Relaxed structures: P3121 BeF2(10-10) on Pna21 BeSiN2(010)

1 cell of BeF2(10-10) on 1 of BeSiN2(010), with [1-210] along [001]; the film is strained by +1.3% and −2.4% in the plane and +0.7% along its normal. The learned potential PET-MAD placed the film on the substrate, for up to three pairs of terminations. DFT then relaxed up to 6 Å on each side of the interface, with the rest of the substrate held and the rest of the film rigid, and the same atoms of each slab alone.

The interface (27 Be, 30 F, 24 N and 12 Si atoms), relaxed in r2SCAN+rVV10:
93
Lattice="4.6722 0 0 0 4.9695 0 0 0 50.4" pbc="T T F"
N 0.619 0.455 7.042
N 2.988 2.101 6.978
Si 2.255 0.672 7.231
Be 4.55 1.942 7.186
Be 2.351 2.931 8.331
N 0.571 2.904 8.422
Si 0.01 4.538 8.384
N 2.936 4.565 8.373
N 0.56 0.411 9.832
Be 2.334 0.413 9.891
Si 0.004 2.058 9.857
N 2.931 2.089 9.87
N 0.593 2.878 11.263
Si 2.339 2.907 11.278
N 2.9 4.547 11.296
Be 0.002 4.559 11.279
N 0.59 0.394 12.729
Si 2.339 0.422 12.712
Be 0.002 2.075 12.711
N 2.9 2.062 12.694
Be 2.338 2.895 14.149
Si 0.003 4.548 14.147
N 2.926 4.576 14.13
N 0.564 2.907 14.165
N 0.564 0.422 15.564
Be 2.338 0.41 15.58
Si 0.003 2.063 15.582
N 2.926 2.091 15.599
N 0.59 2.878 17
Si 2.339 2.907 17.017
N 2.9 4.547 17.035
Be 0.002 4.559 17.018
Be 0 2.075 18.443
N 2.901 2.063 18.434
N 0.592 0.397 18.461
Si 2.342 0.422 18.455
N 0.556 2.896 19.878
Be 2.333 2.892 19.883
Si 0.006 4.541 19.864
N 2.927 4.578 19.879
N 0.568 0.426 21.303
Si 0 2.069 21.326
Be 2.347 0.424 21.377
N 2.923 2.089 21.355
Be 4.566 4.41 22.496
N 0.594 2.96 22.651
Si 2.273 2.989 22.691
N 2.961 4.545 22.828
F 2.621 2.007 24.005
Be 2.97 0.372 24.273
F 4.336 0.717 24.988
F 2.145 4.646 25.411
F 1.296 2.311 26.093
Be 4.606 1.642 26.225
F 3.637 2.837 26.451
Be 2.234 3.474 26.451
F 4.603 0.719 27.465
F 1.835 4.028 27.836
Be 0.947 0.156 28.48
F 1.9 1.265 28.988
F 0.132 4.546 29.653
F 3.92 2.261 30.144
Be 2.481 1.741 30.335
Be 0.148 3.396 30.689
F 1.585 2.876 30.884
F 2.462 0.589 31.368
F 4.268 3.911 32.032
Be 3.352 0.087 32.522
F 4.262 1.237 33.011
F 2.468 4.546 33.676
F 1.584 2.261 34.167
Be 0.145 1.741 34.358
Be 2.484 3.396 34.712
F 3.921 2.876 34.907
F 0.126 0.589 35.391
F 1.932 3.911 36.054
Be 1.016 0.087 36.544
F 1.926 1.237 37.034
F 0.132 4.546 37.699
F 3.92 2.261 38.19
Be 2.482 1.724 38.384
Be 0.151 3.4 38.732
F 1.581 2.853 38.949
F 2.446 0.548 39.397
F 4.314 3.965 40.072
Be 3.327 0.062 40.574
F 3.993 1.29 41.187
F 2.422 4.371 41.668
F 0.664 2.825 42.585
Be 2.054 3.267 42.587
Be 4.342 1.607 42.712
F 3.032 2.377 43.245
F 0.144 0.455 43.436

The strained slab of P3121 BeF2(10-10) alone (15 Be and 30 F atoms), relaxed in r2SCAN+rVV10:
45
Lattice="4.6722 0 0 0 4.9695 0 0 0 33.6" pbc="T T F"
F 2.045 1.209 6.812
Be 2.724 0.64 7.883
F 4.07 1.101 8.438
F 2.181 4.476 8.757
F 1.482 2.178 9.493
Be 4.666 1.762 9.688
Be 2.328 3.434 9.88
F 3.806 3.004 10.05
F 4.627 0.757 10.866
F 1.791 3.999 11.216
Be 0.945 0.147 11.877
F 1.921 1.237 12.392
F 0.137 4.538 13.057
F 3.925 2.253 13.547
Be 2.486 1.733 13.739
Be 0.152 3.388 14.092
F 1.59 2.868 14.287
F 2.467 0.581 14.772
F 4.273 3.903 15.435
Be 3.357 0.079 15.925
F 4.267 1.229 16.415
F 2.473 4.538 17.08
F 1.589 2.253 17.57
Be 0.15 1.733 17.762
Be 2.489 3.388 18.115
F 3.926 2.868 18.31
F 0.131 0.581 18.795
F 1.937 3.903 19.458
Be 1.02 0.079 19.948
F 1.931 1.229 20.438
F 0.137 4.538 21.103
F 3.925 2.253 21.593
Be 2.486 1.716 21.788
Be 0.155 3.392 22.135
F 1.585 2.846 22.353
F 2.451 0.54 22.8
F 4.319 3.958 23.476
Be 3.332 0.055 23.978
F 3.998 1.282 24.591
F 2.427 4.363 25.072
F 0.669 2.817 25.988
Be 2.059 3.259 25.991
Be 4.347 1.599 26.116
F 3.037 2.369 26.649
F 0.149 0.447 26.84

The interface (27 Be, 30 F, 24 N and 12 Si atoms), relaxed in r2SCAN+rVV10:
93
Lattice="4.6722 0 0 0 4.9695 0 0 0 50.4" pbc="T T F"
N 0.585 2.895 7.019
N 2.971 4.52 7.086
Si 2.186 3.055 7.248
Be 4.576 4.339 7.241
Si 2.341 0.424 8.431
Be 0.004 2.042 8.359
N 2.92 2.042 8.408
N 0.595 0.374 8.46
N 0.569 2.905 9.911
Be 2.33 2.905 9.933
Si 0.003 4.543 9.902
N 2.925 4.585 9.876
N 0.564 0.425 11.305
Be 2.338 0.41 11.317
Si 0.003 2.063 11.318
N 2.926 2.091 11.335
N 0.59 2.878 12.736
Si 2.339 2.907 12.753
N 2.9 4.547 12.771
Be 0.002 4.559 12.755
N 0.59 0.394 14.205
Si 2.339 0.422 14.188
Be 0.002 2.075 14.186
N 2.9 2.062 14.17
N 0.564 2.907 15.641
Be 2.338 2.895 15.624
Si 0.003 4.548 15.623
N 2.926 4.576 15.606
N 0.564 0.422 17.039
Be 2.338 0.41 17.056
Si 0.003 2.063 17.057
N 2.926 2.091 17.074
N 0.591 2.881 18.475
Si 2.34 2.908 18.497
N 2.905 4.548 18.499
Be 0.004 4.559 18.486
N 0.587 0.392 19.911
Si 2.335 0.429 19.9
Be 0.004 2.079 19.924
N 2.899 2.072 19.922
N 2.932 4.593 21.341
N 0.561 2.934 21.398
Be 2.333 2.928 21.431
Si 0.016 4.573 21.369
Be 2.247 0.608 22.519
N 0.637 0.484 22.687
Si 4.631 2.023 22.744
N 2.942 2.077 22.877
F 0.669 2.76 24.093
Be 2.277 2.304 24.369
F 1.954 0.974 25.142
F 2.973 3.222 25.39
F 4.361 0.182 26.153
Be 1.132 0.67 26.416
Be 3.322 4.087 26.64
F 1.968 4.607 27.17
F 1.101 1.94 27.274
F 3.917 3.408 27.885
Be 0.202 2.353 28.45
F 4 1.172 28.943
F 1.079 2.866 29.607
F 1.963 0.182 30.097
Be 3.402 0.702 30.288
Be 1.063 4.016 30.642
F 4.298 4.536 30.837
F 3.421 1.854 31.321
F 1.615 3.501 31.985
Be 2.531 2.356 32.475
F 1.621 1.206 32.964
F 3.415 2.866 33.629
F 4.299 0.182 34.12
Be 1.066 0.702 34.311
Be 3.399 4.016 34.665
F 1.962 4.536 34.86
F 1.085 1.854 35.344
F 3.951 3.501 36.008
Be 0.195 2.356 36.498
F 3.957 1.206 36.987
F 1.079 2.866 37.653
F 1.963 0.182 38.143
Be 3.401 0.719 38.337
Be 1.06 4.012 38.685
F 4.302 4.559 38.902
F 3.437 1.895 39.35
F 1.569 3.447 40.025
Be 2.556 2.38 40.527
F 1.89 1.153 41.141
F 3.461 3.041 41.621
Be 3.829 4.146 42.541
F 0.546 4.587 42.538
Be 1.541 0.836 42.665
F 2.851 0.066 43.198
F 1.066 1.988 43.389

The interface (27 Be, 30 F, 24 N and 12 Si atoms), relaxed in r2SCAN+rVV10:
93
Lattice="4.6722 0 0 0 4.9695 0 0 0 50.4" pbc="T T F"
N 0.619 0.455 7.049
N 2.988 2.101 6.985
Si 2.255 0.672 7.238
Be 4.55 1.942 7.193
Be 2.351 2.931 8.338
N 0.571 2.904 8.429
Si 0.01 4.538 8.391
N 2.936 4.565 8.38
N 0.56 0.411 9.839
Be 2.334 0.413 9.898
Si 0.004 2.058 9.864
N 2.931 2.089 9.877
N 0.593 2.878 11.27
Si 2.339 2.907 11.285
N 2.9 4.547 11.303
Be 0.002 4.559 11.286
N 0.59 0.394 12.736
Si 2.339 0.422 12.719
Be 0.002 2.075 12.718
N 2.9 2.062 12.701
N 2.926 4.576 14.137
N 0.564 2.907 14.172
Be 2.338 2.895 14.155
Si 0.003 4.548 14.154
N 0.564 0.422 15.571
Be 2.338 0.41 15.587
Si 0.003 2.063 15.588
N 2.926 2.091 15.605
N 0.59 2.878 17.006
Si 2.339 2.907 17.024
N 2.9 4.547 17.041
Be 0.002 4.559 17.025
Be 0 2.077 18.442
N 2.9 2.062 18.444
N 0.592 0.399 18.46
Si 2.341 0.421 18.465
N 0.552 2.901 19.867
Be 2.327 2.892 19.888
Si 0.007 4.547 19.863
N 2.927 4.577 19.896
N 0.575 0.444 21.29
Si 4.669 2.08 21.316
Be 2.353 0.431 21.422
N 2.922 2.077 21.382
Be 4.584 4.449 22.473
N 0.593 2.998 22.604
Si 2.26 3.011 22.682
N 2.993 4.521 22.888
F 2.405 2.139 24.125
F 0.162 0.706 24.427
Be 3.484 4.744 24.491
Be 1.405 1.311 25.123
F 4.054 3.527 25.316
F 2.43 0.257 25.513
F 1.076 2.146 26.362
Be 4.662 3.215 26.679
F 0.638 4.489 27.249
F 3.668 2.671 27.74
F 2.74 0.445 28.378
Be 1.283 4.956 28.566
Be 3.641 1.603 28.869
F 0.412 1.123 29.14
F 1.264 3.771 29.548
F 3.07 2.123 30.211
Be 2.154 3.269 30.701
F 3.064 4.418 31.191
F 1.27 2.758 31.856
F 0.386 0.473 32.346
Be 3.619 4.923 32.538
Be 1.286 1.608 32.891
F 2.723 1.088 33.086
F 3.6 3.771 33.571
F 0.734 2.123 34.234
Be 4.49 3.269 34.724
F 0.728 4.418 35.214
F 3.606 2.758 35.879
F 2.722 0.473 36.369
Be 1.283 4.923 36.561
Be 3.622 1.608 36.914
F 0.387 1.088 37.109
F 1.264 3.771 37.593
F 3.073 2.124 38.262
Be 2.139 3.254 38.752
F 3.021 4.411 39.288
F 1.225 2.728 39.881
F 0.328 0.469 40.48
Be 3.549 4.937 40.634
Be 1.239 1.618 40.968
F 2.667 1.102 41.161
F 3.558 3.771 41.667
F 0.752 2.245 42.293
Be 0.063 3.542 42.609
F 0.553 4.555 43.445

The strained slab of P3121 BeF2(10-10) alone (15 Be and 30 F atoms), relaxed in r2SCAN+rVV10:
45
Lattice="4.6722 0 0 0 4.9695 0 0 0 33.6" pbc="T T F"
F 1.175 2.919 7.016
F 4.13 0.922 7.088
Be 0.722 1.725 7.681
Be 3.136 0.071 7.773
F 1.763 0.555 7.839
F 3.514 3.969 8.727
F 0.29 1.988 9.2
Be 4.386 3.261 9.815
F 0.772 4.262 10.312
F 3.506 2.832 11.019
F 2.654 0.51 11.441
Be 1.243 4.886 11.638
Be 3.559 1.632 12
F 0.317 1.066 12.117
F 1.257 3.772 12.716
F 3.063 2.125 13.379
Be 2.147 3.27 13.869
F 3.057 4.42 14.359
F 1.263 2.76 15.024
F 0.379 0.474 15.515
Be 3.612 4.924 15.706
Be 1.279 1.609 16.059
F 2.716 1.09 16.255
F 3.593 3.772 16.739
F 0.727 2.125 17.402
Be 4.483 3.27 17.892
F 0.721 4.42 18.382
F 3.599 2.76 19.047
F 2.715 0.474 19.538
Be 1.276 4.924 19.729
Be 3.615 1.609 20.082
F 0.38 1.09 20.277
F 1.257 3.772 20.762
F 3.066 2.126 21.43
Be 2.132 3.255 21.92
F 3.014 4.412 22.456
F 1.218 2.73 23.05
F 0.321 0.47 23.649
Be 3.541 4.938 23.802
Be 1.232 1.62 24.136
F 2.659 1.103 24.33
F 3.551 3.772 24.835
F 0.745 2.246 25.462
Be 0.056 3.543 25.778
F 0.546 4.557 26.613
